Relaxed structures from a DFT study of interstitial H in amorphous In-Ga-Zn oxide (In:Ga:Zn = 2:2:1)

They can include metastable forms and reference structures, such as a clean host or a free molecule. Learned potentials proposed many of the starting structures, and made any amorphous part.

A periodic cell (Ga28HIn28O98Zn14, charge -1), relaxed in r2SCAN:
169
Lattice="13.0712 0 0 0 13.0712 0 0 0 13.0712" pbc="T T T"
O 12.758 6.245 0.131
O 7.398 12.601 0.088
O 1.328 3.901 0.182
Ga 1.535 5.782 0.408
O 7.777 7.215 0.441
Ga 7.386 5.417 0.477
Ga 11.081 10.396 0.465
O 1.357 11.905 0.47
O 8.812 4.214 0.591
In 10.84 5.109 0.644
O 3.437 5.45 0.688
O 7.119 10.081 0.719
Ga 1.167 10.149 0.948
In 11.02 1.085 0.962
O 12.557 9.322 1.033
In 6.113 8.348 1.108
In 5.644 11.534 1.09
O 10.326 12.02 1.108
O 11.625 3.267 1.231
O 4.374 9.806 1.206
O 6.499 1.778 1.309
O 4.202 13.035 1.348
O 4.003 3.014 1.373
Ga 4.826 1.556 2.042
Zn 4.619 4.779 2.077
O 6.605 4.939 2.109
In 12.606 7.519 2.073
In 8.003 2.958 2.236
O 1.257 6.357 2.232
In 8.582 12.554 2.169
O 9.349 1.414 2.265
O 10.855 6.428 2.326
O 2.029 9.754 2.545
O 12.122 1.077 2.807
In 12.802 3.082 2.839
O 6.704 12.178 2.864
O 5.269 8.075 2.965
Ga 3.871 9.416 3.015
O 12.731 11.197 3.033
In 10.671 10.308 3.282
O 1.612 3.633 3.36
Ga 2.085 5.451 3.605
Ga 0.105 12.854 3.604
O 3.892 5.516 3.695
O 4.349 1.476 3.817
O 1.792 0.456 3.867
O 9.278 4.555 3.907
Ga 9.899 6.34 3.875
Ga 0.836 10.029 3.928
O 6.95 2.96 4.039
O 8.132 6.954 3.975
O 4.51 11.053 4.008
O 12.884 8.5 4.072
O 9.695 12.152 4.058
Zn 3.541 12.729 4.113
Zn 2.607 2.265 4.251
In 7.128 5.009 4.272
Zn 10.761 0.711 4.413
Ga 6.246 11.687 4.586
O 12.012 3.677 4.658
H 7.857 7.559 4.693
O 3.321 8.703 4.684
In 4.709 7.117 4.843
Zn 5.862 1.84 5.128
Ga 10.255 3.626 5.223
O 12.453 0.108 5.302
O 1.41 5.643 5.276
O 10.891 6.88 5.299
O 7.494 10.537 5.321
O 1.418 11.015 5.303
O 9.722 1.908 5.447
O 10.799 9.969 5.47
Ga 11.807 8.464 5.584
O 6.144 0.03 5.758
Zn 0.499 3.9 5.791
O 5.877 5.488 5.765
In 3.322 10.385 5.973
In 9.316 11.318 6.01
O 1.845 2.365 6.138
O 6.457 7.974 6.112
In 1.266 0.057 6.181
O 3.322 12.653 6.198
O 4.869 2.571 6.66
O 10.028 4.478 6.826
Ga 6.717 9.627 6.798
O 3.978 6.99 6.939
O 5.199 10.62 6.981
In 2.033 6.051 7.161
In 11.216 6.157 7.313
O 12.443 7.949 7.276
Ga 3.199 2.709 7.42
O 0.015 4.957 7.388
Ga 5.879 6.734 7.401
In 9.517 1.634 7.513
In 4.95 12.748 7.542
Zn 6.029 3.739 7.597
O 9.223 12.613 7.572
O 2.419 9.783 7.735
O 7.882 2.936 7.804
O 11.585 2.002 7.927
O 9.271 7.001 8.002
O 8.137 9.898 7.998
O 2.787 4.34 8.164
O 0.938 12.968 8.235
O 6.604 5.409 8.402
In 8.695 4.974 8.461
In 3.646 8.423 8.616
Ga 12.501 0.721 8.874
O 3.402 1.579 8.857
In 12.395 3.722 8.91
O 5.644 8.066 8.855
Ga 12.45 8.799 8.923
Zn 8.025 11.687 8.942
Ga 9.043 8.529 8.972
O 2.177 6.941 9.062
O 6.487 12.979 9.065
Zn 7.206 1.73 9.339
O 11.01 5.276 9.274
O 10.688 9.256 9.347
In 1.972 11.142 9.285
O 3.949 11.939 9.283
O 0.048 10.398 9.395
O 5.772 3.086 9.596
O 9.209 1.661 9.726
Zn 1.942 1.075 9.934
O 0.24 2.063 9.985
In 2.385 5.106 10.102
O 11.603 12.849 10.113
Zn 11.305 10.868 10.276
O 12.957 7.801 10.444
Zn 4.303 2.21 10.524
O 0.424 4.626 10.537
O 8.336 4.642 10.479
O 2.93 9.287 10.479
Ga 5.303 12.043 10.527
Zn 6.263 8.685 10.559
O 6.571 10.672 10.638
O 9.21 11.734 10.571
Ga 9.965 0.329 10.748
O 8.194 8.311 10.656
Ga 6.584 4.151 10.835
O 1.608 12.507 10.962
In 11.937 6.051 11.071
Ga 1.579 8.122 11.112
O 3.796 4.145 11.288
O 5.21 0.626 11.54
In 9.334 3.159 11.545
O 7.292 2.553 11.72
O 11.238 3.984 11.781
O 2.265 6.53 11.784
O 2.719 1.804 11.941
In 13.061 2.927 12.001
In 8.105 10.846 12.108
O 12.01 11.104 12.104
O 4.336 11.293 12.127
Ga 0.159 12.444 12.147
O 6.122 5.272 12.209
O 10.238 6.523 12.223
O 5.06 8.136 12.173
O 9.859 1.272 12.308
Zn 4.35 6.219 12.253
Ga 9.042 7.849 12.252
Ga 3.75 9.53 12.343
Ga 6.651 1.138 12.636
In 3.059 12.927 12.649
O 9.695 9.529 12.673
O 12.741 1.019 12.788
O 1.984 9.042 12.785
Ga 3.1 3.446 12.916

A periodic cell (Ga28HIn28O98Zn14, charge -1), relaxed in HSE06:
169
Lattice="13.0712 0 0 0 13.0712 0 0 0 13.0712" pbc="T T T"
O 1.32 3.89 0.146
O 12.745 6.237 0.127
O 7.413 12.596 0.096
Ga 1.516 5.768 0.398
O 7.761 7.222 0.439
Ga 7.377 5.426 0.494
Ga 11.078 10.403 0.463
O 1.365 11.907 0.475
O 8.803 4.233 0.627
In 10.828 5.115 0.652
O 3.412 5.443 0.67
O 7.106 10.079 0.696
In 11.021 1.093 0.966
O 12.56 9.327 1.038
Ga 1.17 10.155 0.964
In 6.105 8.362 1.093
In 5.667 11.541 1.102
O 10.342 12.033 1.111
O 11.62 3.28 1.242
O 4.379 9.838 1.201
O 6.476 1.765 1.311
O 4.224 13.033 1.318
O 3.99 3.018 1.357
Ga 4.798 1.559 2.026
Zn 4.588 4.788 2.07
O 6.578 4.945 2.108
In 12.599 7.526 2.069
O 9.331 1.417 2.231
In 7.973 2.939 2.214
O 1.224 6.345 2.223
In 8.613 12.549 2.179
O 10.868 6.425 2.337
O 2.035 9.756 2.552
O 12.121 1.082 2.813
In 12.765 3.088 2.858
O 5.258 8.084 2.935
O 6.748 12.143 2.861
Ga 3.883 9.439 3.008
O 12.752 11.201 3.044
In 10.689 10.302 3.289
O 1.577 3.627 3.355
Ga 2.05 5.445 3.599
Ga 0.111 12.861 3.604
O 3.849 5.542 3.67
O 4.335 1.489 3.801
O 1.798 0.438 3.878
O 9.282 4.583 3.949
Ga 9.907 6.356 3.886
Ga 0.846 10.028 3.935
O 6.973 2.972 4.03
O 8.145 6.974 3.95
O 4.528 11.065 3.999
O 12.886 8.506 4.079
O 9.722 12.162 4.06
Zn 2.576 2.256 4.246
In 7.142 5.022 4.239
Zn 3.56 12.74 4.152
Zn 10.783 0.718 4.446
Ga 6.26 11.687 4.581
O 11.997 3.667 4.673
H 7.857 7.567 4.666
O 3.346 8.721 4.676
In 4.699 7.121 4.807
Zn 5.845 1.865 5.116
Ga 10.244 3.641 5.249
O 12.476 0.104 5.306
O 1.403 5.627 5.28
O 10.888 6.889 5.316
O 7.519 10.562 5.334
O 1.433 10.997 5.318
O 9.743 1.916 5.471
O 10.807 9.973 5.475
Ga 11.809 8.465 5.591
O 6.116 0.039 5.732
O 5.87 5.539 5.681
Zn 0.487 3.889 5.801
In 3.332 10.368 5.978
In 9.342 11.331 5.992
O 1.844 2.354 6.142
O 6.462 7.989 6.107
In 1.273 0.028 6.191
O 3.322 12.638 6.214
O 4.858 2.605 6.652
Ga 6.742 9.629 6.787
O 10.029 4.49 6.852
O 3.971 6.984 6.916
O 5.22 10.617 6.946
In 2.055 6.017 7.147
In 11.219 6.161 7.329
O 12.426 7.954 7.286
Ga 3.192 2.702 7.422
O 0.005 4.946 7.393
Ga 5.864 6.74 7.364
In 9.524 1.628 7.525
O 9.236 12.612 7.549
In 4.969 12.698 7.524
Zn 6.037 3.713 7.627
O 2.462 9.791 7.749
O 7.894 2.917 7.801
O 11.572 2.012 7.961
O 9.291 6.999 8.031
O 8.131 9.883 8.017
O 2.771 4.327 8.172
O 0.929 12.968 8.234
O 6.621 5.409 8.323
In 8.687 4.983 8.455
In 3.619 8.383 8.626
Ga 12.507 0.73 8.882
O 3.384 1.599 8.873
In 12.391 3.732 8.917
O 5.604 8.022 8.867
Ga 12.454 8.791 8.934
Zn 8.05 11.685 8.93
O 2.162 6.91 9.029
Ga 9.057 8.531 8.986
O 6.491 12.955 9.029
Zn 7.204 1.705 9.31
O 11.028 5.286 9.287
In 1.987 11.139 9.29
O 3.955 11.943 9.271
O 10.698 9.266 9.353
O 0.075 10.381 9.394
O 5.804 3.079 9.627
O 9.188 1.643 9.737
Zn 1.936 1.086 9.96
O 0.229 2.069 10
In 2.355 5.107 10.101
O 11.583 12.846 10.086
Zn 11.341 10.874 10.27
Zn 4.312 2.205 10.518
O 0.406 4.623 10.543
O 8.341 4.615 10.46
O 12.959 7.796 10.452
Zn 6.265 8.675 10.541
O 2.916 9.268 10.481
Ga 5.306 12.035 10.517
O 9.192 11.741 10.581
O 8.2 8.306 10.663
O 6.561 10.662 10.651
Ga 9.964 0.321 10.751
Ga 6.607 4.124 10.879
O 1.602 12.503 10.966
In 11.93 6.054 11.082
Ga 1.563 8.137 11.147
O 3.773 4.154 11.275
O 5.264 0.617 11.51
In 9.341 3.148 11.535
O 7.315 2.573 11.793
O 11.219 3.99 11.796
O 2.244 6.534 11.778
O 2.765 1.778 11.941
In 13.026 2.932 12.005
In 8.095 10.847 12.102
O 12.013 11.118 12.109
O 4.32 11.297 12.104
O 6.127 5.272 12.214
Zn 4.338 6.21 12.244
O 10.239 6.533 12.237
O 5.048 8.134 12.185
Ga 0.167 12.45 12.165
O 9.897 1.283 12.295
Ga 9.038 7.856 12.265
Ga 3.753 9.536 12.341
Ga 6.659 1.124 12.643
In 3.06 12.908 12.648
O 9.684 9.539 12.683
O 12.74 1.025 12.794
O 1.988 9.065 12.791
Ga 3.09 3.443 12.898

A periodic cell (Ga28In28O98Zn14), relaxed in r2SCAN:
168
Lattice="13.0712 0 0 0 13.0712 0 0 0 13.0712" pbc="T T T"
O 12.763 6.259 0.193
O 7.415 12.528 0.164
O 1.268 3.894 0.332
Ga 7.284 5.304 0.404
O 7.699 7.115 0.386
Ga 10.995 10.193 0.392
Ga 1.535 5.775 0.482
O 1.257 11.869 0.517
O 8.767 4.15 0.559
In 10.742 5.166 0.672
O 7.038 9.992 0.675
O 3.426 5.469 0.793
In 11.009 1.436 1.025
Ga 1.064 10.107 0.962
In 6.071 8.263 1.133
O 12.426 9.288 1.145
In 5.612 11.47 1.118
O 4.298 9.784 1.216
O 6.543 1.743 1.356
O 3.987 2.983 1.448
O 4.194 12.996 1.418
O 11.543 3.437 1.46
O 10.13 11.182 1.716
O 6.567 4.817 2.041
Ga 4.857 1.528 2.068
In 12.596 7.437 2.113
Zn 4.624 4.752 2.152
In 8.532 12.543 2.214
O 9.325 1.375 2.289
O 1.263 6.331 2.337
O 10.757 6.523 2.319
In 7.994 3.02 2.353
O 1.949 9.619 2.528
O 12.154 1.16 2.803
In 12.912 3.184 2.89
O 6.681 12.075 2.89
O 5.184 8.066 2.981
Ga 3.807 9.395 3.015
O 12.888 11.28 2.977
O 1.729 3.651 3.439
Ga 0.206 12.973 3.526
In 10.98 10.769 3.577
Ga 2.171 5.471 3.701
Ga 9.735 6.288 3.845
O 1.861 0.511 3.888
O 4.417 1.46 3.86
O 9.345 4.398 3.853
O 3.998 5.511 3.855
O 8.017 6.791 3.956
O 12.61 8.714 3.994
Ga 0.888 10.003 3.961
O 4.458 11.014 4.011
O 6.905 3.019 4.147
Zn 3.591 12.735 4.132
O 9.633 12.251 4.214
Zn 2.712 2.283 4.345
Zn 10.814 0.773 4.539
In 7.131 5.046 4.482
Ga 6.201 11.585 4.609
O 3.226 8.722 4.711
O 12.086 3.553 4.75
In 4.7 7.219 4.912
O 12.479 0.008 5.221
Zn 5.922 1.768 5.177
Ga 10.296 3.599 5.235
O 10.888 6.79 5.235
O 1.392 5.656 5.323
O 7.43 10.396 5.297
O 1.407 11.005 5.327
O 10.612 9.931 5.44
O 9.704 1.901 5.533
Ga 11.647 8.42 5.573
O 6.226 13.018 5.757
Zn 0.552 3.86 5.862
In 3.314 10.404 6.027
In 9.114 11.293 6.109
In 1.272 0.038 6.192
O 1.902 2.339 6.212
O 6.05 5.149 6.249
O 6.317 7.838 6.197
O 3.332 12.642 6.205
O 10.069 4.446 6.841
Ga 6.648 9.518 6.803
O 4.906 2.202 6.851
O 3.949 6.916 6.963
O 5.202 10.622 6.966
In 2.04 5.994 7.218
In 11.251 6.12 7.287
O 12.359 7.983 7.252
O 0.047 4.931 7.447
Ga 3.232 2.632 7.547
Zn 6.111 3.628 7.548
Ga 5.822 6.619 7.546
In 4.976 12.845 7.548
In 9.527 1.614 7.6
O 9.175 12.592 7.655
O 2.364 9.774 7.759
O 11.635 1.929 7.915
O 7.942 2.965 7.952
O 9.322 6.98 8.003
O 8.095 9.878 7.969
O 2.851 4.309 8.209
O 0.91 12.881 8.217
In 8.797 4.964 8.521
In 3.588 8.42 8.637
O 6.677 5.557 8.793
Ga 12.534 0.671 8.916
In 12.38 3.661 8.923
O 5.575 8.081 8.871
Ga 12.398 8.778 8.942
Ga 9.012 8.508 8.95
Zn 7.941 11.684 9.016
O 3.359 1.603 9.055
O 2.178 6.895 9.124
O 6.455 13.041 9.148
O 11.021 5.224 9.282
In 1.932 11.158 9.308
O 3.923 11.944 9.26
O 10.641 9.262 9.354
O 0.023 10.344 9.495
Zn 7.235 1.788 9.571
O 5.76 3.203 9.555
O 9.358 1.662 9.79
O 0.235 2.033 10.012
Zn 1.963 1.115 10.181
In 2.392 5.045 10.152
O 11.651 12.825 10.2
Zn 11.268 10.857 10.298
Ga 6.56 4.601 10.447
O 12.922 7.732 10.431
O 2.887 9.262 10.509
Ga 5.233 12.073 10.542
Zn 4.435 2.263 10.586
O 0.417 4.58 10.575
O 8.409 4.644 10.553
O 8.107 8.257 10.6
Zn 6.179 8.686 10.581
O 6.521 10.689 10.613
O 9.188 11.723 10.616
Ga 9.999 0.295 10.828
O 1.534 12.471 11.022
In 11.926 5.984 11.097
Ga 1.55 8.06 11.1
O 3.684 3.995 11.386
O 5.115 0.632 11.645
O 7.322 2.307 11.563
In 9.278 3.096 11.61
O 2.257 6.484 11.827
O 11.228 3.908 11.896
In 0.052 2.914 12.007
O 6.055 5.286 12.077
In 8.033 10.783 12.094
O 4.283 11.273 12.141
O 2.469 1.731 12.151
O 10.237 6.522 12.205
Ga 8.929 7.741 12.181
O 4.999 8.125 12.2
O 11.812 11.21 12.206
Ga 0.068 12.472 12.197
Zn 4.306 6.205 12.324
O 9.819 1.156 12.438
Ga 3.676 9.507 12.37
O 9.609 9.417 12.59
Ga 6.67 1.081 12.681
In 3.004 12.871 12.745
O 1.88 9.019 12.787
O 12.671 1.054 12.861
Ga 3.018 3.351 13.026
